Relaxed structures: Si/Si0.1875Ge0.8125 on Si0.75Ge0.25(110)

Each layer is strained to the substrate's lattice, and an alloy is one quasirandom cell.

A superlattice of the two layers (Ge52Si76), relaxed in r2SCAN:
128
Lattice="7.7584 0 0 0 10.972 0 0 0 31.3093" pbc="T T T"
Si 3.884 5.471 0.95
Si 1.94 4.133 0.982
Si 5.82 4.109 0.958
Si 7.754 5.457 0.99
Si 1.939 9.627 0.987
Si 5.818 9.615 0.99
Si 3.884 10.954 0.999
Si 7.753 10.968 0.958
Si -0.001 1.38 2.867
Si 3.88 1.38 2.886
Si 1.941 2.735 2.875
Si 5.817 2.734 2.871
Si 3.881 6.862 2.859
Si 7.757 6.862 2.878
Si 1.938 8.219 2.872
Si 5.82 8.218 2.88
Si 1.94 4.119 4.782
Si 5.819 4.121 4.777
Si 0.001 5.479 4.785
Si 3.879 5.48 4.774
Si 1.94 9.601 4.782
Si 5.819 9.604 4.785
Si 0.001 10.964 4.775
Si 3.879 10.962 4.787
Si 0 1.375 6.685
Si 3.879 1.375 6.691
Si 1.94 2.736 6.691
Si 5.818 2.737 6.685
Si 0 6.86 6.695
Si 3.879 6.86 6.688
Si 1.939 8.22 6.691
Si 5.819 8.221 6.692
Si 1.94 4.116 8.601
Si 5.819 4.116 8.597
Si 0 5.478 8.604
Si 3.879 5.478 8.601
Si 1.94 9.604 8.597
Si 5.819 9.604 8.598
Si 0 10.965 8.594
Si 3.879 10.964 8.597
Si 0 1.371 10.507
Si 3.879 1.371 10.506
Si 1.94 2.732 10.509
Si 5.819 2.732 10.504
Si 0 6.864 10.511
Si 3.879 6.864 10.511
Si 1.939 8.224 10.506
Si 5.819 8.223 10.507
Si 1.94 4.125 12.411
Si 5.819 4.123 12.405
Si -0.001 5.476 12.416
Si 3.88 5.476 12.419
Si 1.94 9.604 12.415
Si 5.819 9.601 12.419
Si -0.001 10.96 12.418
Si 3.88 10.96 12.414
Si 0.001 1.403 14.3
Si 3.878 1.403 14.293
Si 1.94 2.74 14.308
Si 5.818 2.739 14.302
Si 0.002 6.852 14.327
Si 3.877 6.852 14.335
Si 1.939 8.196 14.301
Si 5.819 8.195 14.31
Ge 3.874 0.038 16.246
Ge 1.94 9.573 16.248
Ge 0.005 0.04 16.26
Ge 1.94 4.109 16.282
Ge 5.819 4.136 16.253
Si 0.006 5.506 16.256
Si 3.873 5.508 16.27
Ge 5.819 9.585 16.252
Ge 0.026 1.383 18.291
Ge 3.853 1.384 18.269
Si 1.941 2.775 18.275
Ge 5.817 2.779 18.28
Ge 3.882 6.818 18.274
Ge 7.755 6.818 18.251
Ge 1.938 8.242 18.279
Ge 5.821 8.245 18.271
Ge 3.879 0.029 20.288
Ge 7.757 0.044 20.332
Ge 1.941 4.08 20.271
Ge 5.819 4.078 20.332
Ge 0 5.491 20.288
Ge 3.88 5.505 20.333
Ge 1.938 9.585 20.305
Ge 5.819 9.582 20.295
Ge 3.904 1.39 22.301
Si 7.734 1.389 22.308
Si 5.845 2.748 22.311
Ge 1.912 2.751 22.306
Ge 0.005 6.818 22.323
Si 3.874 6.819 22.33
Ge 1.967 8.212 22.308
Ge 5.792 8.208 22.307
Ge 3.879 0.03 24.306
Ge 7.758 0.046 24.279
Ge 1.941 4.127 24.323
Ge 5.819 4.126 24.272
Si 0 5.486 24.299
Si 3.88 5.501 24.275
Ge 1.938 9.596 24.296
Ge 5.819 9.596 24.301
Ge 0.026 1.391 26.311
Ge 3.853 1.393 26.31
Si 1.942 2.778 26.302
Ge 5.816 2.782 26.308
Ge 3.884 6.815 26.279
Ge 7.753 6.815 26.277
Ge 1.936 8.236 26.306
Ge 5.822 8.239 26.304
Ge 0 0.046 28.349
Ge 3.878 0.031 28.321
Ge 1.941 4.073 28.302
Ge 0.001 5.493 28.316
Ge 3.878 5.509 28.344
Ge 1.938 9.582 28.331
Ge 5.819 9.585 28.32
Ge 5.818 4.076 28.364
Si 7.733 1.361 30.349
Ge 1.912 2.745 30.345
Ge 0.003 6.829 30.345
Si 3.876 6.829 30.338
Ge 5.791 8.235 30.346
Ge 3.905 1.36 30.358
Si 5.844 2.742 30.351
Ge 1.968 8.237 30.355
